Relaxed surfaces of Mg3Ni2Ga (Fd-3m)

Miller indices refer to the conventional cell with roughly a = 11.5 Å. A slab's termination, or an adsorbate's site, needn't be the most stable one. Unless it was free, the lattice is the bulk crystal's, which may come from another functional.

A (100) slab (8 Ga, 24 Mg and 16 Ni atoms), relaxed in RPBE with the first 24 atoms held:
48
Lattice="8.2325 0 0 0 8.2325 0 0 0 25.3247" pbc="T T F"
Mg 2.058 0 6.087
Ni 2.058 2.829 6.483
Ni 2.058 5.403 6.483
Ga 4.162 4.116 6.599
Ga 8.186 4.116 6.599
Ni 6.174 2.847 7.337
Ni 6.174 5.386 7.337
Mg 6.174 0 7.419
Mg 0.38 1.643 8.128
Mg 3.736 1.643 8.128
Mg 0.38 6.589 8.128
Mg 3.736 6.589 8.128
Mg 2.058 4.116 8.833
Ni 4.832 4.116 9.132
Ni 7.517 4.116 9.132
Ga 6.174 2.058 9.638
Ga 6.174 6.174 9.638
Ni 4.832 0 10.144
Ni 7.517 0 10.144
Mg 2.058 0 10.456
Mg 0.451 2.509 11.094
Mg 3.665 2.509 11.094
Mg 0.451 5.723 11.094
Mg 3.665 5.723 11.094
Mg 6.174 4.116 11.724
Ni 6.174 1.347 12.031
Ni 6.174 6.885 12.031
Ga 0.007 0 12.562
Ga 4.109 0 12.562
Ni 2.058 1.357 13.036
Ni 2.058 6.875 13.036
Mg 2.058 4.116 13.373
Mg 4.559 2.506 13.983
Mg 7.79 2.506 13.983
Mg 4.559 5.727 13.983
Mg 7.79 5.727 13.983
Mg 6.174 0 14.607
Ni 0.743 0 14.967
Ni 3.373 0 14.967
Ga 2.058 2.065 15.512
Ga 2.058 6.168 15.512
Ni 0.705 4.116 15.848
Ni 3.411 4.116 15.848
Mg 6.174 4.116 16.299
Mg 4.526 1.61 16.861
Mg 7.823 1.61 16.861
Mg 4.526 6.622 16.861
Mg 7.823 6.622 16.861

A (100) slab (8 Ga, 24 Mg and 16 Ni atoms), relaxed in RPBE with the first 24 atoms held:
48
Lattice="8.2325 0 0 0 8.2325 0 0 0 25.3247" pbc="T T F"
Mg 4.526 1.611 5.962
Mg 7.822 1.611 5.962
Mg 4.526 6.622 5.962
Mg 7.822 6.622 5.962
Mg 6.174 4.116 6.525
Ni 0.706 4.116 6.975
Ni 3.411 4.116 6.975
Ga 2.058 2.064 7.307
Ga 2.058 6.168 7.307
Ni 0.74 0 7.856
Ni 3.376 0 7.856
Mg 6.174 0 8.216
Mg 4.556 2.504 8.84
Mg 7.792 2.504 8.84
Mg 4.556 5.728 8.84
Mg 7.792 5.728 8.84
Mg 2.058 4.116 9.458
Ni 2.058 1.342 9.77
Ni 2.058 6.89 9.77
Ga 0 0 10.276
Ga 4.116 0 10.276
Ni 6.174 1.342 10.782
Ni 6.174 6.89 10.782
Mg 6.174 4.116 11.094
Mg 0.447 2.494 11.73
Mg 3.669 2.494 11.73
Mg 0.447 5.738 11.73
Mg 3.669 5.738 11.73
Mg 2.058 0 12.422
Ni 4.799 0 12.691
Ni 7.55 0 12.691
Ga 6.174 2.033 13.172
Ga 6.174 6.199 13.172
Ni 4.817 4.116 13.631
Ni 7.532 4.116 13.631
Mg 2.058 4.116 13.973
Mg 0.377 1.647 14.697
Mg 3.74 1.647 14.697
Mg 0.377 6.585 14.697
Mg 3.74 6.585 14.697
Mg 6.174 0 15.407
Ni 6.174 2.854 15.45
Ni 6.174 5.379 15.45
Ga 4.167 4.116 16.197
Ga 8.182 4.116 16.197
Ni 2.058 2.835 16.332
Ni 2.058 5.398 16.332
Mg 2.058 0 16.73

A (100) slab with Cl added as an adsorbate (1 Cl, 8 Ga, 24 Mg and 16 Ni atoms), relaxed in RPBE with the first 24 atoms held:
49
Lattice="8.2325 0 0 0 8.2325 0 0 0 25.3247" pbc="T T F"
Mg 2.058 0 6.087
Ni 2.058 2.829 6.483
Ni 2.058 5.403 6.483
Ga 4.162 4.116 6.599
Ga 8.186 4.116 6.599
Ni 6.174 2.847 7.337
Ni 6.174 5.386 7.337
Mg 6.174 0 7.419
Mg 0.38 1.643 8.128
Mg 3.736 1.643 8.128
Mg 0.38 6.589 8.128
Mg 3.736 6.589 8.128
Mg 2.058 4.116 8.833
Ni 4.832 4.116 9.132
Ni 7.517 4.116 9.132
Ga 6.174 2.058 9.638
Ga 6.174 6.174 9.638
Ni 4.832 0 10.144
Ni 7.517 0 10.144
Mg 2.058 0 10.456
Mg 0.451 2.509 11.094
Mg 3.665 2.509 11.094
Mg 0.451 5.723 11.094
Mg 3.665 5.723 11.094
Mg 6.179 4.116 11.732
Ni 6.172 1.353 12.038
Ni 6.172 6.88 12.038
Ga 4.123 0 12.572
Ga 8.226 0 12.554
Ni 2.061 1.359 13.012
Ni 2.061 6.873 13.012
Mg 2.04 4.116 13.353
Mg 4.556 2.515 13.964
Mg 7.775 2.494 14.021
Mg 4.556 5.717 13.964
Mg 7.775 5.738 14.021
Mg 6.181 0 14.67
Ni 0.745 0 14.908
Ni 3.356 0 14.958
Ga 2.041 2.071 15.462
Ga 2.041 6.161 15.462
Ni 3.409 4.116 15.833
Ni 0.707 4.116 15.862
Mg 6.192 4.116 16.296
Mg 4.45 1.658 16.825
Mg 4.45 6.575 16.825
Mg 7.937 1.593 16.975
Mg 7.937 6.639 16.975
Cl 7.983 0 18.853

A (100) slab with Cl added as an adsorbate (1 Cl, 8 Ga, 24 Mg and 16 Ni atoms), relaxed in RPBE with the first 24 atoms held:
49
Lattice="8.2325 0 0 0 8.2325 0 0 0 25.3247" pbc="T T F"
Mg 2.058 0 6.087
Ni 2.058 2.829 6.483
Ni 2.058 5.403 6.483
Ga 4.162 4.116 6.599
Ga 8.186 4.116 6.599
Ni 6.174 2.847 7.337
Ni 6.174 5.386 7.337
Mg 6.174 0 7.419
Mg 0.38 1.643 8.128
Mg 3.736 1.643 8.128
Mg 0.38 6.589 8.128
Mg 3.736 6.589 8.128
Mg 2.058 4.116 8.833
Ni 4.832 4.116 9.132
Ni 7.517 4.116 9.132
Ga 6.174 2.058 9.638
Ga 6.174 6.174 9.638
Ni 4.832 0 10.144
Ni 7.517 0 10.144
Mg 2.058 0 10.456
Mg 0.451 2.509 11.094
Mg 3.665 2.509 11.094
Mg 0.451 5.723 11.094
Mg 3.665 5.723 11.094
Mg 6.174 4.116 11.734
Ni 6.174 1.343 12.025
Ni 6.174 6.889 12.025
Ga 0.01 0 12.561
Ga 4.106 0 12.561
Ni 2.058 1.36 13.04
Ni 2.058 6.873 13.04
Mg 2.058 4.116 13.38
Mg 4.559 2.505 13.979
Mg 7.79 2.505 13.979
Mg 4.559 5.728 13.979
Mg 7.79 5.728 13.979
Mg 6.174 0 14.578
Ni 0.733 0 14.981
Ni 3.383 0 14.981
Ga 2.058 2.059 15.513
Ga 2.058 6.174 15.513
Ni 0.704 4.116 15.877
Ni 3.412 4.116 15.877
Mg 6.174 4.116 16.232
Mg 4.511 1.62 16.832
Mg 7.838 1.62 16.832
Mg 4.511 6.612 16.832
Mg 7.838 6.612 16.832
Cl 6.174 0 18.492
